Relaxed crystal structures

YFeB (P4/nmm), relaxed in r2SCAN+rVV10:
{"group": "P4/nmm", "origin": 2, "cell": {"a": 3.433, "c": 8.008}, "sites": [["Y", "2c", 0.25, 0.25, 0.3078], ["Fe", "2a", 0.75, 0.25, 0], ["B", "2c", 0.25, 0.25, 0.8516]]}

LiFeAs (P4/nmm), relaxed in PBE:
{"group": "P4/nmm", "origin": 2, "cell": {"a": 3.767, "c": 6.234}, "sites": [["Li", "2c", 0.25, 0.25, 0.3356], ["Fe", "2a", 0.75, 0.25, 0], ["As", "2c", 0.25, 0.25, 0.7675]]}

MnFeAs (P4/nmm), relaxed in r2SCAN+rVV10:
{"group": "P4/nmm", "origin": 2, "cell": {"a": 3.705, "c": 6.313}, "sites": [["Mn", "2c", 0.25, 0.25, 0.3345], ["Fe", "2a", 0.75, 0.25, 0], ["As", "2c", 0.25, 0.25, 0.7348]]}

LaFeSi (P4/nmm), relaxed in PBE:
{"group": "P4/nmm", "origin": 2, "cell": {"a": 4.089, "c": 7.231}, "sites": [["La", "2c", 0.25, 0.25, 0.3078], ["Fe", "2a", 0.75, 0.25, 0], ["Si", "2c", 0.25, 0.25, 0.8461]]}

RbFeAs (P4/nmm), relaxed in r2SCAN+rVV10:
{"group": "P4/nmm", "origin": 2, "cell": {"a": 4.215, "c": 8.184}, "sites": [["Rb", "2c", 0.25, 0.25, 0.3528], ["Fe", "2a", 0.75, 0.25, 0], ["As", "2c", 0.25, 0.25, 0.8374]]}

FeTlAs (P4/nmm), relaxed in r2SCAN+rVV10:
{"group": "P4/nmm", "origin": 2, "cell": {"a": 3.967, "c": 8.352}, "sites": [["Tl", "2c", 0.25, 0.25, 0.3508], ["Fe", "2a", 0.75, 0.25, 0], ["As", "2c", 0.25, 0.25, 0.8308]]}

FePbAs (P4/nmm), relaxed in r2SCAN+rVV10:
{"group": "P4/nmm", "origin": 2, "cell": {"a": 3.947, "c": 8.176}, "sites": [["Pb", "2c", 0.25, 0.25, 0.3232], ["Fe", "2a", 0.75, 0.25, 0], ["As", "2c", 0.25, 0.25, 0.8044]]}

FeTlAs (Pmm2), relaxed in r2SCAN+rVV10:
{"group": "Pmm2", "cell": {"a": 3.827, "b": 17.428, "c": 3.858}, "sites": [["Fe", "2g", 0, 0.2023, 0], ["Fe", "2h", 0.5, 0.2026, 0.454], ["Tl", "1a", 0, 0, 0.442], ["Tl", "1b", 0, 0.5, 0.5133], ["Tl", "2h", 0.5, 0.3796, 0.0128], ["As", "2g", 0, 0.2897, 0.5126], ["As", "2h", 0.5, 0.1171, 0.9429]]}

FeTlAs (Cmme), relaxed in r2SCAN+rVV10:
{"group": "Cmme", "cell": {"a": 5.492, "b": 5.728, "c": 8.353}, "sites": [["Fe", "4a", 0.25, 0, 0], ["Tl", "4g", 0, 0.25, 0.3509], ["As", "4g", 0, 0.25, 0.8308]]}

MnFeGe (P4/nmm), relaxed in r2SCAN+rVV10:
{"group": "P4/nmm", "origin": 2, "cell": {"a": 3.5, "c": 6.535}, "sites": [["Mn", "2c", 0.25, 0.25, 0.3574], ["Fe", "2a", 0.75, 0.25, 0], ["Ge", "2c", 0.25, 0.25, 0.7333]]}

MnFeSb (P4/nmm), relaxed in r2SCAN+rVV10:
{"group": "P4/nmm", "origin": 2, "cell": {"a": 3.98, "c": 6.542}, "sites": [["Mn", "2c", 0.25, 0.25, 0.299], ["Fe", "2a", 0.75, 0.25, 0], ["Sb", "2c", 0.25, 0.25, 0.7235]]}
